Relaxed structures from a DFT study of H2S adsorbed on amorphous Al2O3 with 7.2 OH per nm²

They can include metastable forms and reference structures, such as a clean host or a free molecule. Learned potentials proposed many of the starting structures, and made any amorphous part.

A slab (Al36H16O61S), relaxed in r2SCAN+rVV10 with the first 52 atoms held:
114
Lattice="10.3634 0 0 -0.0736 10.699 0 0 0 29" pbc="T T F"
H 0.559 4.656 5
H 9.607 0.713 5.199
H 5.632 10.403 5.731
O 0.467 5.129 5.829
O 9.748 10.666 5.761
H 9.216 6.821 6.071
O 5.081 10.394 6.52
H 5.85 3.325 6.611
H 1.074 0.032 6.696
O 8.667 6.339 6.703
O 9.895 2.857 6.856
O 7.309 9.059 6.923
O 7.394 1.112 7.008
O 5.21 2.731 7.013
O 2.407 3.369 7.13
Al 9.449 4.684 7.081
Al 1.776 5.05 7.104
O 2.843 6.349 7.106
Al 8.641 10.293 7.097
O 1.708 0.529 7.281
Al 1.059 2.227 7.485
Al 5.694 1.061 7.626
O 7.882 4.029 7.639
O 9.609 8.793 7.656
Al 8.473 2.212 7.85
Al 5.698 9.097 7.78
Al 8.071 7.673 7.858
O 3.776 9.044 8.201
Al 3.864 3.176 8.336
O 0.419 4.942 8.326
O 9.387 0.712 8.424
Al 3.141 7.388 8.432
O 4.031 1.361 8.509
O 6.329 7.542 8.528
Al 2.936 10.63 8.5
O 5.972 10.427 8.972
Al 6.879 4.149 9.114
O 0.801 2.328 9.245
O 5.134 4.168 9.174
Al 10.305 8.272 9.16
O 1.593 7.613 9.329
O 9.011 7.104 9.36
O 7.605 2.534 9.503
O 2.728 4.054 9.619
Al 0.226 0.58 9.739
O 4.096 6.629 9.674
Al 0.954 4.024 9.782
O 1.936 10.629 9.955
O 7.274 5.504 10.122
Al 5.875 6.843 10.183
O 9.971 9.604 10.252
Al 4.009 4.947 10.604
Al 5.911 10.119 10.636
Al 8.89 5.937 10.699
O 10.052 4.551 10.956
Al 8.02 1.819 11.086
Al 1.979 7.265 11.082
O 9.746 1.332 11.211
O 6.378 8.439 11.181
O 4.404 10.529 11.46
O 6.917 0.542 11.573
O 2.465 5.646 11.568
O 5.233 5.97 11.622
O 0.254 7.431 11.673
Al 2.57 10.393 11.721
O 4.498 3.576 11.778
Al 10.086 9.136 11.901
O 2.736 8.515 12.059
O 7.628 3.121 12.185
O 2.289 1.454 12.293
O 8.603 5.935 12.511
O 0.881 10.226 12.538
Al 0.407 1.209 12.702
Al 3.471 2.599 12.841
Al 6.001 3.336 12.773
Al 9.668 4.372 12.809
Al 7.043 8.499 12.863
Al 5.293 0.235 13.025
O 8.794 8.649 12.972
O 0.28 2.916 13.347
Al 2.256 5.363 13.313
Al 5.112 6.138 13.326
O 5.061 1.914 13.486
O 0.536 5.521 13.539
Al 9.948 7.048 13.464
H 1.225 3.256 13.673
O 2.596 3.745 13.807
O 6.476 7.141 13.803
O 6.544 9.973 13.771
O 3.672 10.116 13.786
O 9.401 0.902 13.924
O 6.036 4.712 13.918
O 3.479 6.573 13.88
Al 2.828 8.357 13.936
Al 7.627 5.633 14.09
O 0.964 8.057 14.185
O 8.645 4.144 14.349
H 3.402 10.58 14.608
Al 8.006 10.637 14.604
Al 9.139 2.5 14.813
O 8.839 6.747 14.941
H 0.795 8.396 15.072
O 7.573 1.555 15.298
H 8.55 7.594 15.34
O 3.038 8.609 15.683
H 6.805 1.823 15.803
O 8.453 9.413 15.755
H 1.485 1.637 16.202
O 10.153 2.463 16.222
H 3.034 7.824 16.231
S 2.788 1.22 16.293
H 8.743 9.675 16.629
H 2.411 10.65 16.63
H -0.016 3.288 16.667

A slab (Al36H16O61S), relaxed in r2SCAN+rVV10 with the first 52 atoms held:
114
Lattice="10.3634 0 0 -0.0736 10.699 0 0 0 29" pbc="T T F"
H 0.559 4.656 5
H 9.607 0.713 5.199
H 5.632 10.403 5.731
O 0.467 5.129 5.829
O 9.748 10.666 5.761
H 9.216 6.821 6.071
O 5.081 10.394 6.52
H 5.85 3.325 6.611
H 1.074 0.032 6.696
O 8.667 6.339 6.703
O 9.895 2.857 6.856
O 7.309 9.059 6.923
O 7.394 1.112 7.008
O 5.21 2.731 7.013
O 2.407 3.369 7.13
Al 9.449 4.684 7.081
Al 1.776 5.05 7.104
O 2.843 6.349 7.106
Al 8.641 10.293 7.097
O 1.708 0.529 7.281
Al 1.059 2.227 7.485
Al 5.694 1.061 7.626
O 7.882 4.029 7.639
O 9.609 8.793 7.656
Al 8.473 2.212 7.85
Al 5.698 9.097 7.78
Al 8.071 7.673 7.858
O 3.776 9.044 8.201
Al 3.864 3.176 8.336
O 0.419 4.942 8.326
O 9.387 0.712 8.424
Al 3.141 7.388 8.432
O 4.031 1.361 8.509
O 6.329 7.542 8.528
Al 2.936 10.63 8.5
O 5.972 10.427 8.972
Al 6.879 4.149 9.114
O 0.801 2.328 9.245
O 5.134 4.168 9.174
Al 10.305 8.272 9.16
O 1.593 7.613 9.329
O 9.011 7.104 9.36
O 7.605 2.534 9.503
O 2.728 4.054 9.619
Al 0.226 0.58 9.739
O 4.096 6.629 9.674
Al 0.954 4.024 9.782
O 1.936 10.629 9.955
O 7.274 5.504 10.122
Al 5.875 6.843 10.183
O 9.971 9.604 10.252
Al 4.009 4.947 10.604
Al 5.893 10.119 10.643
Al 8.885 5.94 10.717
O 10.049 4.545 10.955
Al 8.023 1.816 11.085
Al 1.991 7.265 11.079
O 9.751 1.328 11.214
O 6.374 8.444 11.197
O 4.393 10.535 11.5
O 6.894 0.555 11.576
O 2.478 5.648 11.567
O 5.234 5.973 11.617
O 0.267 7.423 11.658
Al 2.557 10.394 11.684
O 4.519 3.561 11.758
Al 10.096 9.126 11.897
O 2.743 8.531 12.055
O 7.657 3.119 12.186
O 2.311 1.429 12.324
O 8.603 5.934 12.534
O 0.886 10.223 12.53
Al 0.409 1.204 12.71
Al 3.501 2.588 12.828
Al 6.024 3.334 12.767
Al 9.636 4.361 12.811
Al 7.066 8.484 12.879
Al 5.351 0.23 13.042
O 8.815 8.636 12.964
Al 2.268 5.349 13.308
Al 5.144 6.132 13.32
O 0.291 2.908 13.367
Al 9.965 7.024 13.439
O 5.08 1.91 13.492
O 0.548 5.494 13.526
H 1.237 3.255 13.658
O 2.625 3.732 13.8
O 6.487 7.143 13.84
O 6.621 9.98 13.783
O 9.422 0.906 13.936
O 6.034 4.699 13.899
O 3.502 6.557 13.877
Al 2.858 8.325 13.922
O 3.893 9.98 13.907
O 1.003 8.032 14.153
Al 7.623 5.629 14.251
O 8.655 4.13 14.355
Al 8.057 10.628 14.635
Al 9.168 2.502 14.854
O 8.925 6.783 14.943
H 3.906 10.035 14.879
H 0.871 8.289 15.074
O 7.608 1.54 15.341
H 8.645 7.635 15.341
O 3.008 8.595 15.69
O 8.483 9.416 15.806
H 6.998 1.717 16.056
H 3.113 7.84 16.267
O 9.986 2.548 16.372
H 0.4 3.092 16.484
H 9.015 9.679 16.558
H 6.173 4.395 16.751
S 7.046 5.414 16.829
H 8.106 4.588 16.95

A slab (Al36H16O61S), relaxed in r2SCAN+rVV10 with the first 52 atoms held:
114
Lattice="10.3634 0 0 -0.0736 10.699 0 0 0 29" pbc="T T F"
H 0.559 4.656 5
H 9.607 0.713 5.199
H 5.632 10.403 5.731
O 0.467 5.129 5.829
O 9.748 10.666 5.761
H 9.216 6.821 6.071
O 5.081 10.394 6.52
H 5.85 3.325 6.611
H 1.074 0.032 6.696
O 8.667 6.339 6.703
O 9.895 2.857 6.856
O 7.309 9.059 6.923
O 7.394 1.112 7.008
O 5.21 2.731 7.013
O 2.407 3.369 7.13
Al 9.449 4.684 7.081
Al 1.776 5.05 7.104
O 2.843 6.349 7.106
Al 8.641 10.293 7.097
O 1.708 0.529 7.281
Al 1.059 2.227 7.485
Al 5.694 1.061 7.626
O 7.882 4.029 7.639
O 9.609 8.793 7.656
Al 8.473 2.212 7.85
Al 5.698 9.097 7.78
Al 8.071 7.673 7.858
O 3.776 9.044 8.201
Al 3.864 3.176 8.336
O 0.419 4.942 8.326
O 9.387 0.712 8.424
Al 3.141 7.388 8.432
O 4.031 1.361 8.509
O 6.329 7.542 8.528
Al 2.936 10.63 8.5
O 5.972 10.427 8.972
Al 6.879 4.149 9.114
O 0.801 2.328 9.245
O 5.134 4.168 9.174
Al 10.305 8.272 9.16
O 1.593 7.613 9.329
O 9.011 7.104 9.36
O 7.605 2.534 9.503
O 2.728 4.054 9.619
Al 0.226 0.58 9.739
O 4.096 6.629 9.674
Al 0.954 4.024 9.782
O 1.936 10.629 9.955
O 7.274 5.504 10.122
Al 5.875 6.843 10.183
O 9.971 9.604 10.252
Al 4.009 4.947 10.604
Al 5.911 10.119 10.636
Al 8.89 5.937 10.699
O 10.053 4.551 10.956
Al 8.02 1.819 11.086
Al 1.979 7.264 11.081
O 9.746 1.332 11.211
O 6.377 8.439 11.181
O 4.403 10.529 11.46
O 6.917 0.542 11.574
O 2.465 5.645 11.567
O 5.233 5.97 11.622
O 0.255 7.431 11.672
Al 2.57 10.393 11.721
O 4.498 3.576 11.777
Al 10.086 9.136 11.901
O 2.737 8.514 12.059
O 7.628 3.12 12.185
O 2.289 1.454 12.291
O 8.603 5.935 12.511
O 0.881 10.226 12.539
Al 0.408 1.208 12.702
Al 3.471 2.598 12.838
Al 6.002 3.335 12.774
Al 9.668 4.372 12.809
Al 7.042 8.498 12.862
Al 5.292 0.235 13.026
O 8.794 8.65 12.971
O 0.28 2.915 13.348
Al 2.255 5.362 13.312
Al 5.112 6.137 13.326
O 5.06 1.913 13.487
O 0.536 5.521 13.539
Al 9.948 7.048 13.463
H 1.227 3.256 13.673
O 2.594 3.743 13.806
O 6.477 7.14 13.803
O 6.544 9.972 13.771
O 3.671 10.116 13.787
O 9.402 0.901 13.923
O 6.036 4.711 13.918
O 3.478 6.571 13.879
Al 2.828 8.357 13.935
Al 7.628 5.633 14.09
O 0.963 8.058 14.184
O 8.645 4.144 14.349
H 3.402 10.576 14.611
Al 8.007 10.635 14.601
Al 9.139 2.499 14.81
O 8.84 6.746 14.941
H 0.79 8.399 15.07
O 7.572 1.554 15.294
H 8.551 7.593 15.341
O 3.044 8.609 15.68
H 6.804 1.822 15.798
O 8.456 9.412 15.753
H 1.474 1.646 16.204
O 10.15 2.462 16.222
H 3.03 7.825 16.23
S 2.777 1.224 16.294
H 8.746 9.674 16.628
H 10.339 3.286 16.672
H 2.393 10.663 16.655
